Relaxed surfaces of Cu6Ge (R-3m)

Miller indices refer to the conventional cell with roughly a = 4.1 Å, c = 17.8 Å. A slab's termination, or an adsorbate's site, needn't be the most stable one. Unless it was free, the lattice is the bulk crystal's, which may come from another functional.

A (10-17) slab with CO2H added as an adsorbate (1 C, 48 Cu, 8 Ge, 1 H and 2 O atoms), relaxed in RPBE with the first 28 atoms held:
60
Lattice="8.362 0 0 -2.0905 10.3584 0 0 0 20.5025" pbc="T T F"
Ge -0.053 1.558 5.637
Ge 4.128 1.558 5.637
Cu 2.04 0.171 5.823
Cu 6.221 0.171 5.823
Cu 2.035 2.951 5.88
Cu 6.216 2.951 5.88
Cu -0.055 4.447 5.906
Cu 4.126 4.447 5.906
Cu 2.032 8.947 5.915
Cu 6.213 8.947 5.915
Cu -0.067 7.364 5.986
Cu 4.114 7.364 5.986
Cu 2.027 5.886 6.058
Cu 6.208 5.886 6.058
Cu -0.17 9.03 7.824
Cu 4.011 9.03 7.824
Cu 4.008 0.122 7.894
Cu 8.189 0.122 7.894
Cu 1.938 7.533 7.927
Cu 6.119 7.533 7.927
Cu 1.907 1.485 8.026
Cu 6.088 1.485 8.026
Cu -0.179 2.846 7.979
Cu 4.001 2.846 7.979
Cu -0.141 5.887 8.021
Cu 4.04 5.887 8.021
Ge 1.943 4.315 8.051
Ge 6.124 4.315 8.051
Cu 1.758 5.989 9.942
Ge 3.846 7.589 9.929
Cu 3.834 1.411 10.022
Cu 1.696 8.984 10.048
Cu 5.965 9.033 9.974
Cu 3.812 10.349 9.987
Cu 1.75 0.015 10.077
Cu 7.975 1.378 10.079
Cu 5.917 2.858 10.109
Cu 3.772 4.303 10.097
Cu -0.356 4.412 10.077
Cu 5.871 5.945 10.062
Ge -0.384 7.467 10.069
Cu 1.674 2.811 10.155
Cu 3.652 6.026 11.907
Cu 5.59 4.331 12.033
Cu 1.6 4.481 11.969
Cu 1.488 7.349 12.033
Cu 5.658 7.577 12.017
Cu 3.556 2.818 12.094
Cu -0.552 2.971 12.058
Cu -0.663 5.725 12.147
Cu 3.502 8.956 12.149
Cu 1.429 1.378 12.214
Cu 5.74 1.421 12.15
Ge 3.617 0.148 12.281
Ge 5.666 10.329 12.289
Cu -0.522 8.994 12.401
O -0.646 6.573 14.048
C -0.505 7.821 14.017
H -0.308 9.357 15.113
O -0.411 8.397 15.247

A (10-17) slab with CO2H added as an adsorbate (1 C, 48 Cu, 8 Ge, 1 H and 2 O atoms), relaxed in RPBE with the first 28 atoms held:
60
Lattice="8.362 0 0 -2.0905 10.3584 0 0 0 20.5025" pbc="T T F"
Ge -0.053 1.558 5.637
Ge 4.128 1.558 5.637
Cu 2.04 0.171 5.823
Cu 6.221 0.171 5.823
Cu 2.035 2.951 5.88
Cu 6.216 2.951 5.88
Cu -0.055 4.447 5.906
Cu 4.126 4.447 5.906
Cu 2.032 8.947 5.915
Cu 6.213 8.947 5.915
Cu -0.067 7.364 5.986
Cu 4.114 7.364 5.986
Cu 2.027 5.886 6.058
Cu 6.208 5.886 6.058
Cu -0.17 9.03 7.824
Cu 4.011 9.03 7.824
Cu 4.008 0.122 7.894
Cu 8.189 0.122 7.894
Cu 1.938 7.533 7.927
Cu 6.119 7.533 7.927
Cu 1.907 1.485 8.026
Cu 6.088 1.485 8.026
Cu -0.179 2.846 7.979
Cu 4.001 2.846 7.979
Cu -0.141 5.887 8.021
Cu 4.04 5.887 8.021
Ge 1.943 4.315 8.051
Ge 6.124 4.315 8.051
Cu 1.72 6.013 9.924
Ge -0.386 7.53 9.944
Ge 3.83 7.581 9.908
Cu 3.852 1.388 10.047
Cu 5.889 5.954 9.962
Cu 1.653 9.01 10.025
Cu 5.944 9.023 9.954
Cu 3.805 10.314 9.955
Cu 1.692 0.142 10.109
Cu -0.331 4.296 10.071
Cu 3.74 4.349 10.121
Cu 7.915 1.454 10.247
Cu 1.709 2.771 10.219
Cu 5.866 2.917 10.216
Cu 1.625 4.574 11.946
Cu -0.584 5.944 11.932
Cu 3.64 6.105 11.936
Cu 5.608 4.591 12.043
Cu 5.798 1.27 12.11
Cu 3.662 2.824 12.079
Cu 1.496 7.359 12.091
Cu 5.746 7.476 12.065
Cu -0.487 8.907 12.1
Cu 3.556 8.864 12.122
Cu 7.701 3.164 12.24
Ge 3.642 0.036 12.291
Ge 5.737 10.163 12.292
Cu 1.479 1.375 12.447
C 0.944 2.203 14.165
O -0.041 2.971 14.229
H 2.293 1.344 15.18
O 1.549 1.946 15.358

A (10-17) slab with CO2H added as an adsorbate (1 C, 48 Cu, 8 Ge, 1 H and 2 O atoms), relaxed in RPBE with the first 28 atoms held:
60
Lattice="8.362 0 0 -2.0905 10.3584 0 0 0 20.5025" pbc="T T F"
Ge -0.053 1.558 5.637
Ge 4.128 1.558 5.637
Cu 2.04 0.171 5.823
Cu 6.221 0.171 5.823
Cu 2.035 2.951 5.88
Cu 6.216 2.951 5.88
Cu -0.055 4.447 5.906
Cu 4.126 4.447 5.906
Cu 2.032 8.947 5.915
Cu 6.213 8.947 5.915
Cu -0.067 7.364 5.986
Cu 4.114 7.364 5.986
Cu 2.027 5.886 6.058
Cu 6.208 5.886 6.058
Cu -0.17 9.03 7.824
Cu 4.011 9.03 7.824
Cu 4.008 0.122 7.894
Cu 8.189 0.122 7.894
Cu 1.938 7.533 7.927
Cu 6.119 7.533 7.927
Cu 1.907 1.485 8.026
Cu 6.088 1.485 8.026
Cu -0.179 2.846 7.979
Cu 4.001 2.846 7.979
Cu -0.141 5.887 8.021
Cu 4.04 5.887 8.021
Ge 1.943 4.315 8.051
Ge 6.124 4.315 8.051
Ge 3.83 7.591 9.911
Cu 1.736 0.024 10.046
Cu 3.824 1.412 10.001
Cu 1.713 6.052 9.993
Ge -0.429 7.457 10.045
Cu 5.941 9.041 9.964
Cu 3.774 10.328 9.983
Cu 7.937 1.356 10.118
Cu 5.889 2.871 10.112
Cu 3.715 4.315 10.107
Cu -0.354 4.404 10.056
Cu 5.836 5.918 10.065
Cu 1.658 8.944 10.091
Cu 1.647 2.784 10.166
Cu 3.615 6.069 11.904
Cu 5.534 4.326 12.045
Cu 1.602 4.477 11.961
Cu 5.668 7.566 12.006
Cu 5.811 1.398 12.141
Cu 3.553 2.783 12.084
Cu -0.549 2.993 12.053
Cu -0.729 5.683 12.126
Cu 3.493 8.923 12.142
Ge 3.652 0.195 12.247
Cu 1.408 1.341 12.221
Cu 1.416 7.335 12.203
Cu -0.466 8.984 12.328
Ge 5.692 10.229 12.345
C 0.043 7.626 13.869
O -0.585 6.543 14.023
H 0.974 8.998 14.797
O 0.508 8.172 15.029

A (10-17) slab (48 Cu and 8 Ge atoms), relaxed in RPBE with the first 28 atoms held:
56
Lattice="8.362 0 0 -2.0905 10.3584 0 0 0 20.5025" pbc="T T F"
Ge -0.053 1.558 5.637
Ge 4.128 1.558 5.637
Cu 2.04 0.171 5.823
Cu 6.221 0.171 5.823
Cu 2.035 2.951 5.88
Cu 6.216 2.951 5.88
Cu -0.055 4.447 5.906
Cu 4.126 4.447 5.906
Cu 2.032 8.947 5.915
Cu 6.213 8.947 5.915
Cu -0.067 7.364 5.986
Cu 4.114 7.364 5.986
Cu 2.027 5.886 6.058
Cu 6.208 5.886 6.058
Cu -0.17 9.03 7.824
Cu 4.011 9.03 7.824
Cu 4.008 0.122 7.894
Cu 8.189 0.122 7.894
Cu 1.938 7.533 7.927
Cu 6.119 7.533 7.927
Cu 1.907 1.485 8.026
Cu 6.088 1.485 8.026
Cu -0.179 2.846 7.979
Cu 4.001 2.846 7.979
Cu -0.141 5.887 8.021
Cu 4.04 5.887 8.021
Ge 1.943 4.315 8.051
Ge 6.124 4.315 8.051
Ge 3.782 7.54 9.938
Cu 1.658 0.002 9.974
Cu 5.84 0.028 9.988
Cu 1.698 5.966 9.962
Cu 5.884 5.985 9.992
Ge -0.393 7.542 9.969
Cu 5.838 9.014 10.004
Cu 3.746 1.381 10.064
Cu 7.952 1.384 10.122
Cu -0.408 4.336 10.058
Cu 3.795 4.342 10.101
Cu 1.675 9.009 10.062
Cu 5.853 2.82 10.166
Cu 1.68 2.851 10.176
Cu 1.812 4.516 12.022
Cu 5.937 4.466 12.013
Cu -0.33 5.938 11.957
Cu 3.904 6.008 11.957
Cu 3.865 2.857 12.083
Cu -0.296 2.964 12.09
Cu 1.776 7.358 12.102
Cu 5.994 7.475 12.098
Cu -0.244 8.943 12.132
Cu 3.836 8.912 12.108
Cu 1.741 1.332 12.17
Cu 6.025 1.351 12.196
Ge 3.894 0.059 12.348
Ge 5.97 10.269 12.356

A (11-20) slab with CO2H added as an adsorbate (1 C, 24 Cu, 4 Ge, 1 H and 2 O atoms), relaxed in RPBE with the first 14 atoms held:
32
Lattice="6.461 0 0 -2.7056 6.7173 0 0 0 20.4115" pbc="T T F"
Ge 0 0 5.665
Cu 2.346 0.97 5.868
Cu 4.777 1.866 5.867
Cu 0.691 2.94 5.86
Cu 3.064 3.777 5.86
Cu -1.021 4.851 5.867
Cu 1.409 5.747 5.868
Cu 4.378 0.462 7.91
Cu 0.343 1.439 7.91
Cu 2.713 2.394 7.91
Ge -1.353 3.359 7.91
Cu 1.043 4.323 7.91
Cu 3.412 5.278 7.91
Cu -0.622 6.255 7.91
Cu 2.049 1.053 9.926
Ge 6.106 0.023 10.025
Cu 0.403 3.028 9.963
Cu 2.718 3.892 9.971
Cu -1.337 4.824 10.037
Cu 1.019 5.81 10.043
Cu 4.463 1.964 10.051
Cu 0.256 1.547 11.981
Cu 2.648 2.347 11.98
Cu 3.36 5.229 12.023
Cu -0.752 6.382 11.97
Cu 0.835 4.211 12.131
Cu 4.38 0.46 12.22
Ge 4.934 3.315 12.239
C 1.569 6.234 13.956
O 1.187 5.044 14.059
H 4.831 1.04 14.943
O 4.551 0.127 15.139

A (11-20) slab with CO2H added as an adsorbate (1 C, 24 Cu, 4 Ge, 1 H and 2 O atoms), relaxed in RPBE with the first 14 atoms held:
32
Lattice="6.461 0 0 -2.7056 6.7173 0 0 0 20.4115" pbc="T T F"
Ge 0 0 5.665
Cu 2.346 0.97 5.868
Cu 4.777 1.866 5.867
Cu 0.691 2.94 5.86
Cu 3.064 3.777 5.86
Cu -1.021 4.851 5.867
Cu 1.409 5.747 5.868
Cu 4.378 0.462 7.91
Cu 0.343 1.439 7.91
Cu 2.713 2.394 7.91
Ge -1.353 3.359 7.91
Cu 1.043 4.323 7.91
Cu 3.412 5.278 7.91
Cu -0.622 6.255 7.91
Cu 2.152 1.056 9.957
Cu 4.505 2.05 9.952
Cu 0.442 2.876 10.014
Cu 2.727 3.93 9.975
Cu 1.074 5.831 9.967
Ge 6.256 0.044 10.102
Cu -1.287 4.79 10.064
Cu 4.447 0.486 11.931
Cu 2.797 2.452 11.989
Cu 0.939 4.317 11.982
Cu -0.61 6.348 11.997
Ge 5.132 3.284 12.223
Cu 3.363 5.1 12.174
Cu 0.461 1.545 12.302
C 0.44 0.454 13.972
O 3.685 6.03 14.065
H 1.228 1.864 14.972
O 0.861 0.98 15.155

A (11-20) slab (30 Cu and 5 Ge atoms), relaxed in RPBE with the first 7 atoms held:
35
Lattice="6.461 0 0 -2.7056 6.7173 0 0 0 22.502" pbc="T T F"
Ge 0 0 11.251
Cu 2.395 0.965 11.251
Cu 4.765 1.919 11.251
Cu 0.731 2.897 11.251
Cu 3.025 3.821 11.251
Cu -1.01 4.798 11.251
Cu 1.36 5.752 11.251
Ge 0 0 6.814
Cu 2.33 0.949 7.117
Cu 4.757 1.802 7.112
Cu 0.681 2.94 7.147
Cu 3.075 3.777 7.147
Cu -1.002 4.915 7.112
Cu 1.426 5.769 7.117
Cu 0.313 1.359 9.121
Ge -1.353 3.359 9.109
Cu 3.442 5.358 9.121
Cu 4.366 0.46 9.205
Cu 2.683 2.372 9.179
Cu 1.073 4.345 9.179
Cu -0.61 6.257 9.205
Cu 4.366 0.46 13.296
Cu 2.683 2.372 13.323
Cu 1.073 4.345 13.323
Cu -0.61 6.257 13.296
Cu 0.313 1.359 13.381
Ge -1.353 3.359 13.393
Cu 3.442 5.358 13.381
Cu 2.33 0.949 15.385
Cu 4.757 1.802 15.39
Cu 0.681 2.94 15.355
Cu 3.075 3.777 15.355
Cu -1.002 4.915 15.39
Cu 1.426 5.769 15.385
Ge 0 0 15.688

A (11-20) slab with O added as an adsorbate (30 Cu, 5 Ge and 1 O atoms), relaxed in RPBE with the first 21 atoms held:
36
Lattice="6.461 0 0 -2.7056 6.7173 0 0 0 22.502" pbc="T T F"
Ge 0 0 5.564
Cu 2.33 0.949 5.867
Cu 4.757 1.802 5.862
Cu 0.681 2.94 5.897
Cu 3.075 3.777 5.897
Cu -1.002 4.915 5.862
Cu 1.426 5.769 5.867
Cu 0.313 1.359 7.871
Cu 2.683 2.372 7.929
Ge -1.353 3.359 7.859
Cu 1.073 4.345 7.929
Cu 3.442 5.358 7.871
Cu 4.366 0.46 7.955
Cu -0.61 6.257 7.955
Ge 0 0 10.001
Cu 2.395 0.965 10.001
Cu 4.765 1.919 10.001
Cu 0.731 2.897 10.001
Cu 3.025 3.821 10.001
Cu -1.01 4.798 10.001
Cu 1.36 5.752 10.001
Cu 0.729 4.412 12.032
Cu 4.114 0.538 12.07
Cu 2.393 2.452 12.072
Ge 4.814 3.359 12.1
Cu 3.162 5.325 12.135
Cu -0.918 6.407 12.056
Cu 0.02 1.453 12.2
Cu -0.913 4.898 14.045
Cu 0.754 2.997 14.101
Cu 1.458 5.697 14.085
Cu 2.313 0.877 14.264
Cu 4.904 1.71 14.308
Cu 3.175 3.853 14.265
Ge 3.8 6.592 14.395
O 3.293 2.211 15.238

A (11-20) slab with O added as an adsorbate (30 Cu, 5 Ge and 1 O atoms), relaxed in RPBE with the first 21 atoms held:
36
Lattice="6.461 0 0 -2.7056 6.7173 0 0 0 22.502" pbc="T T F"
Ge 0 0 5.564
Cu 2.33 0.949 5.867
Cu 4.757 1.802 5.862
Cu 0.681 2.94 5.897
Cu 3.075 3.777 5.897
Cu -1.002 4.915 5.862
Cu 1.426 5.769 5.867
Cu 0.313 1.359 7.871
Cu 2.683 2.372 7.929
Ge -1.353 3.359 7.859
Cu 1.073 4.345 7.929
Cu 3.442 5.358 7.871
Cu 4.366 0.46 7.955
Cu -0.61 6.257 7.955
Ge 0 0 10.001
Cu 2.395 0.965 10.001
Cu 4.765 1.919 10.001
Cu 0.731 2.897 10.001
Cu 3.025 3.821 10.001
Cu -1.01 4.798 10.001
Cu 1.36 5.752 10.001
Cu 2.968 2.341 12.027
Cu -0.296 6.167 12.041
Cu 4.65 0.427 12.081
Ge -1.067 3.252 12.085
Cu 1.37 4.308 12.113
Cu 3.736 5.319 12.114
Cu 0.632 1.265 12.196
Cu 2.749 0.959 14.067
Cu 1.168 2.869 14.131
Cu 3.477 3.747 14.08
Cu -0.591 4.612 14.13
Cu 5.193 1.869 14.172
Cu 1.701 5.653 14.198
Ge -2.079 6.49 14.462
O 5.515 0.237 15.298

A (11-20) slab with O2H added as an adsorbate (30 Cu, 5 Ge, 1 H and 2 O atoms), relaxed in RPBE with the first 21 atoms held:
38
Lattice="6.461 0 0 -2.7056 6.7173 0 0 0 22.502" pbc="T T F"
Ge 0 0 5.564
Cu 2.33 0.949 5.867
Cu 4.757 1.802 5.862
Cu 0.681 2.94 5.897
Cu 3.075 3.777 5.897
Cu -1.002 4.915 5.862
Cu 1.426 5.769 5.867
Cu 0.313 1.359 7.871
Cu 2.683 2.372 7.929
Ge -1.353 3.359 7.859
Cu 1.073 4.345 7.929
Cu 3.442 5.358 7.871
Cu 4.366 0.46 7.955
Cu -0.61 6.257 7.955
Ge 0 0 10.001
Cu 2.395 0.965 10.001
Cu 4.765 1.919 10.001
Cu 0.731 2.897 10.001
Cu 3.025 3.821 10.001
Cu -1.01 4.798 10.001
Cu 1.36 5.752 10.001
Cu 1.327 4.275 12.016
Cu -0.299 6.237 12.006
Cu 4.704 0.431 12.082
Cu 2.985 2.327 12.113
Ge -1.062 3.223 12.109
Cu 3.746 5.203 12.129
Cu 0.647 1.274 12.25
Cu -0.477 4.813 14.018
Cu 1.232 2.933 14.06
Cu 1.881 5.6 14.061
Cu 2.709 0.72 14.168
Cu 5.384 1.682 14.232
Cu 3.635 3.776 14.257
Ge -2.292 6.453 14.46
O 4.347 2.579 15.72
O 3.247 1.586 16.136
H 3.775 0.977 16.691

A (11-20) slab with O2H added as an adsorbate (30 Cu, 5 Ge, 1 H and 2 O atoms), relaxed in RPBE with the first 21 atoms held:
38
Lattice="6.461 0 0 -2.7056 6.7173 0 0 0 22.502" pbc="T T F"
Ge 0 0 5.564
Cu 2.33 0.949 5.867
Cu 4.757 1.802 5.862
Cu 0.681 2.94 5.897
Cu 3.075 3.777 5.897
Cu -1.002 4.915 5.862
Cu 1.426 5.769 5.867
Cu 0.313 1.359 7.871
Cu 2.683 2.372 7.929
Ge -1.353 3.359 7.859
Cu 1.073 4.345 7.929
Cu 3.442 5.358 7.871
Cu 4.366 0.46 7.955
Cu -0.61 6.257 7.955
Ge 0 0 10.001
Cu 2.395 0.965 10.001
Cu 4.765 1.919 10.001
Cu 0.731 2.897 10.001
Cu 3.025 3.821 10.001
Cu -1.01 4.798 10.001
Cu 1.36 5.752 10.001
Cu 4.079 0.57 12.042
Cu 0.023 1.439 12.041
Cu 2.383 2.455 12.119
Ge 4.764 3.417 12.108
Cu 0.757 4.403 12.083
Cu -0.913 6.297 12.058
Cu 3.11 5.399 12.165
Cu 0.077 2.983 14.018
Cu 1.697 1.013 14.107
Cu 0.848 5.959 14.103
Cu 4.083 1.858 14.223
Cu 2.369 3.946 14.172
Cu -1.521 5.103 14.213
Ge 5.867 0.181 14.349
O 4.045 3.588 15.355
O 4.092 3.688 16.88
H 3.355 3.088 17.109

A (11-20) slab (30 Cu and 5 Ge atoms), relaxed in RPBE with the first 21 atoms held:
35
Lattice="6.461 0 0 -2.7056 6.7173 0 0 0 22.502" pbc="T T F"
Ge 0 0 5.564
Cu 2.33 0.949 5.867
Cu 4.757 1.802 5.862
Cu 0.681 2.94 5.897
Cu 3.075 3.777 5.897
Cu -1.002 4.915 5.862
Cu 1.426 5.769 5.867
Cu 0.313 1.359 7.871
Cu 2.683 2.372 7.929
Ge -1.353 3.359 7.859
Cu 1.073 4.345 7.929
Cu 3.442 5.358 7.871
Cu 4.366 0.46 7.955
Cu -0.61 6.257 7.955
Ge 0 0 10.001
Cu 2.395 0.965 10.001
Cu 4.765 1.919 10.001
Cu 0.731 2.897 10.001
Cu 3.025 3.821 10.001
Cu -1.01 4.798 10.001
Cu 1.36 5.752 10.001
Cu -0.334 6.197 12.034
Cu 4.659 0.388 12.052
Cu 0.618 1.303 12.14
Cu 2.978 2.313 12.056
Ge -1.055 3.292 12.136
Cu 1.354 4.286 12.085
Cu 3.737 5.276 12.124
Cu 2.789 0.859 14.121
Cu 5.224 1.695 14.141
Cu 1.137 2.85 14.119
Cu 3.537 3.658 14.104
Cu -0.541 4.818 14.125
Cu 1.889 5.658 14.138
Ge -2.247 6.615 14.433

A (11-20) slab with OH added as an adsorbate (30 Cu, 5 Ge, 1 H and 1 O atoms), relaxed in RPBE with the first 21 atoms held:
37
Lattice="6.461 0 0 -2.7056 6.7173 0 0 0 22.502" pbc="T T F"
Ge 0 0 5.564
Cu 2.33 0.949 5.867
Cu 4.757 1.802 5.862
Cu 0.681 2.94 5.897
Cu 3.075 3.777 5.897
Cu -1.002 4.915 5.862
Cu 1.426 5.769 5.867
Cu 0.313 1.359 7.871
Cu 2.683 2.372 7.929
Ge -1.353 3.359 7.859
Cu 1.073 4.345 7.929
Cu 3.442 5.358 7.871
Cu 4.366 0.46 7.955
Cu -0.61 6.257 7.955
Ge 0 0 10.001
Cu 2.395 0.965 10.001
Cu 4.765 1.919 10.001
Cu 0.731 2.897 10.001
Cu 3.025 3.821 10.001
Cu -1.01 4.798 10.001
Cu 1.36 5.752 10.001
Cu 4.111 0.515 11.991
Cu 0.762 4.381 12.044
Cu 2.421 2.434 12.12
Cu 3.117 5.374 12.114
Cu -0.907 6.371 12.066
Cu 0.03 1.469 12.168
Ge 4.811 3.435 12.18
Cu 4.2 1.873 14.069
Cu 0 3.179 14.149
Cu -1.579 5.118 14.146
Cu 0.794 5.932 14.064
Cu 1.696 0.978 14.23
Cu 2.584 4.062 14.219
Ge 5.8 0.022 14.428
O 1.555 2.734 15.405
H 1.458 2.807 16.369

A (11-20) slab with OH added as an adsorbate (30 Cu, 5 Ge, 1 H and 1 O atoms), relaxed in RPBE with the first 21 atoms held:
37
Lattice="6.461 0 0 -2.7056 6.7173 0 0 0 22.502" pbc="T T F"
Ge 0 0 5.564
Cu 2.33 0.949 5.867
Cu 4.757 1.802 5.862
Cu 0.681 2.94 5.897
Cu 3.075 3.777 5.897
Cu -1.002 4.915 5.862
Cu 1.426 5.769 5.867
Cu 0.313 1.359 7.871
Cu 2.683 2.372 7.929
Ge -1.353 3.359 7.859
Cu 1.073 4.345 7.929
Cu 3.442 5.358 7.871
Cu 4.366 0.46 7.955
Cu -0.61 6.257 7.955
Ge 0 0 10.001
Cu 2.395 0.965 10.001
Cu 4.765 1.919 10.001
Cu 0.731 2.897 10.001
Cu 3.025 3.821 10.001
Cu -1.01 4.798 10.001
Cu 1.36 5.752 10.001
Cu 3.717 5.288 12.037
Cu 4.657 0.432 12.061
Cu 2.982 2.313 12.085
Ge -1.025 3.305 12.097
Cu 1.361 4.258 12.121
Cu -0.331 6.137 12.054
Cu 0.635 1.321 12.167
Cu 3.647 3.749 14.003
Cu 2.88 0.765 14.108
Cu 2.029 5.716 14.106
Cu 5.241 1.617 14.233
Cu 1.37 2.777 14.188
Cu -0.352 4.864 14.255
Ge -2.134 6.541 14.339
O -0.3 3.128 15.382
H -0.229 3.118 16.35

A (10-17) slab (30 Cu and 5 Ge atoms), relaxed in RPBE with the first 7 atoms held:
35
Lattice="4.181 0 0 -2.0905 10.3584 0 0 0 22.5974" pbc="T T F"
Cu 2.09 0.034 11.26
Cu 0 1.494 11.287
Cu 2.09 2.958 11.31
Cu 0 4.418 11.338
Cu 2.09 5.926 11.299
Ge 0 7.405 11.299
Cu 2.09 8.885 11.299
Ge 0.105 1.513 6.939
Cu 2.192 0.093 7.137
Cu 2.19 2.902 7.093
Cu 0.094 4.476 7.143
Cu 2.19 5.975 7.194
Cu 0.108 7.436 7.213
Cu 2.198 8.914 7.187
Cu 0.325 0.069 9.195
Cu 0.336 2.903 9.197
Ge 2.411 4.397 9.166
Cu 0.336 5.93 9.241
Cu 2.426 7.473 9.191
Cu 0.334 8.96 9.193
Cu 2.428 1.477 9.273
Cu -0.337 2.974 13.325
Ge 3.86 0.055 13.432
Cu 1.754 1.549 13.401
Cu 1.765 4.383 13.403
Cu -0.334 5.85 13.405
Cu 1.755 7.337 13.407
Cu -0.336 8.88 13.357
Cu 1.983 5.896 15.411
Cu -0.108 7.374 15.384
Cu 1.99 8.835 15.404
Cu -0.1 1.55 15.505
Cu -0.102 4.359 15.46
Cu -0.094 10.334 15.454
Ge 1.985 2.939 15.658

A (10-17) slab with O added as an adsorbate (60 Cu, 10 Ge and 1 O atoms), relaxed in RPBE with the first 42 atoms held:
71
Lattice="8.362 0 0 -2.0905 10.3584 0 0 0 22.5974" pbc="T T F"
Ge 0.105 1.513 5.689
Ge 4.286 1.513 5.689
Cu 2.19 2.902 5.843
Cu 6.371 2.902 5.843
Cu 2.192 0.093 5.887
Cu 6.373 0.093 5.887
Cu 0.094 4.476 5.893
Cu 4.275 4.476 5.893
Cu 2.19 5.975 5.944
Cu 6.371 5.975 5.944
Cu 2.198 8.914 5.937
Cu 6.379 8.914 5.937
Cu 0.108 7.436 5.963
Cu 4.288 7.436 5.963
Cu 0.325 0.069 7.945
Cu 4.506 0.069 7.945
Cu 0.336 2.903 7.947
Cu 4.517 2.903 7.947
Ge 2.411 4.397 7.916
Ge 6.592 4.397 7.916
Cu 2.426 7.473 7.941
Cu 6.607 7.473 7.941
Cu 0.334 8.96 7.943
Cu 4.515 8.96 7.943
Cu 2.428 1.477 8.023
Cu 6.609 1.477 8.023
Cu 0.336 5.93 7.991
Cu 4.517 5.93 7.991
Cu 2.09 0.034 10.01
Cu 6.271 0.034 10.01
Cu 0 1.494 10.037
Cu 4.181 1.494 10.037
Cu 2.09 5.926 10.049
Cu 6.271 5.926 10.049
Ge 0 7.405 10.049
Ge 4.181 7.405 10.049
Cu 2.09 8.885 10.049
Cu 6.271 8.885 10.049
Cu 2.09 2.958 10.06
Cu 6.271 2.958 10.06
Cu 0 4.418 10.088
Cu 4.181 4.418 10.088
Cu 6.08 1.498 12.131
Cu 3.904 2.902 12.077
Cu -0.251 3.041 12.066
Cu 1.867 4.427 12.092
Cu 3.949 5.923 12.096
Cu -0.132 8.892 12.051
Cu 3.805 8.909 12.117
Ge 3.904 0.147 12.193
Cu 1.736 1.532 12.214
Cu 5.949 4.333 12.163
Cu -0.37 5.827 12.205
Cu 1.775 7.263 12.236
Cu 6 7.51 12.187
Ge 6.003 10.278 12.217
Cu 3.691 4.448 14.137
Cu 5.803 5.956 14.084
Cu -0.527 7.507 14.106
Cu 7.949 1.59 14.168
Cu 1.408 5.765 14.186
Cu 3.571 7.117 14.221
Cu 1.679 8.907 14.221
Cu -0.594 10.139 14.182
Cu 3.427 1.617 14.294
Cu -0.674 4.302 14.259
Ge 5.669 2.866 14.385
Ge 1.523 3.157 14.429
Cu 5.509 8.84 14.35
Cu 5.69 0.357 14.455
O 3.573 8.868 15.095

A (10-17) slab with O added as an adsorbate (60 Cu, 10 Ge and 1 O atoms), relaxed in RPBE with the first 42 atoms held:
71
Lattice="8.362 0 0 -2.0905 10.3584 0 0 0 22.5974" pbc="T T F"
Ge 0.105 1.513 5.689
Ge 4.286 1.513 5.689
Cu 2.19 2.902 5.843
Cu 6.371 2.902 5.843
Cu 2.192 0.093 5.887
Cu 6.373 0.093 5.887
Cu 0.094 4.476 5.893
Cu 4.275 4.476 5.893
Cu 2.19 5.975 5.944
Cu 6.371 5.975 5.944
Cu 2.198 8.914 5.937
Cu 6.379 8.914 5.937
Cu 0.108 7.436 5.963
Cu 4.288 7.436 5.963
Cu 0.325 0.069 7.945
Cu 4.506 0.069 7.945
Cu 0.336 2.903 7.947
Cu 4.517 2.903 7.947
Ge 2.411 4.397 7.916
Ge 6.592 4.397 7.916
Cu 2.426 7.473 7.941
Cu 6.607 7.473 7.941
Cu 0.334 8.96 7.943
Cu 4.515 8.96 7.943
Cu 2.428 1.477 8.023
Cu 6.609 1.477 8.023
Cu 0.336 5.93 7.991
Cu 4.517 5.93 7.991
Cu 2.09 0.034 10.01
Cu 6.271 0.034 10.01
Cu 0 1.494 10.037
Cu 4.181 1.494 10.037
Cu 2.09 5.926 10.049
Cu 6.271 5.926 10.049
Ge 0 7.405 10.049
Ge 4.181 7.405 10.049
Cu 2.09 8.885 10.049
Cu 6.271 8.885 10.049
Cu 2.09 2.958 10.06
Cu 6.271 2.958 10.06
Cu 0 4.418 10.088
Cu 4.181 4.418 10.088
Ge 3.888 0.093 12.075
Ge 7.983 0.058 12.084
Cu 3.833 2.904 12.097
Cu -0.328 2.987 12.095
Cu 1.801 4.385 12.147
Cu 5.913 4.363 12.096
Cu -0.344 5.813 12.117
Cu 3.862 5.914 12.139
Cu 1.696 7.392 12.136
Cu 1.726 1.485 12.2
Cu 5.996 7.398 12.229
Cu 3.818 8.905 12.188
Cu -0.317 9.026 12.196
Cu 5.952 1.544 12.312
Cu 6.162 5.785 14.134
Cu 2.005 5.979 14.124
Cu -0.215 7.328 14.075
Cu 6.19 9.055 14.147
Cu -0.151 1.438 14.216
Cu -0.025 4.425 14.218
Cu 4.026 4.377 14.17
Cu 4.19 7.353 14.163
Cu 1.962 8.573 14.309
Cu 2.179 0.059 14.4
Ge 1.944 2.964 14.371
Ge 6.241 3.133 14.44
Cu 4.163 1.79 14.471
Cu 3.938 10.261 14.451
O 2.018 10.299 15.205
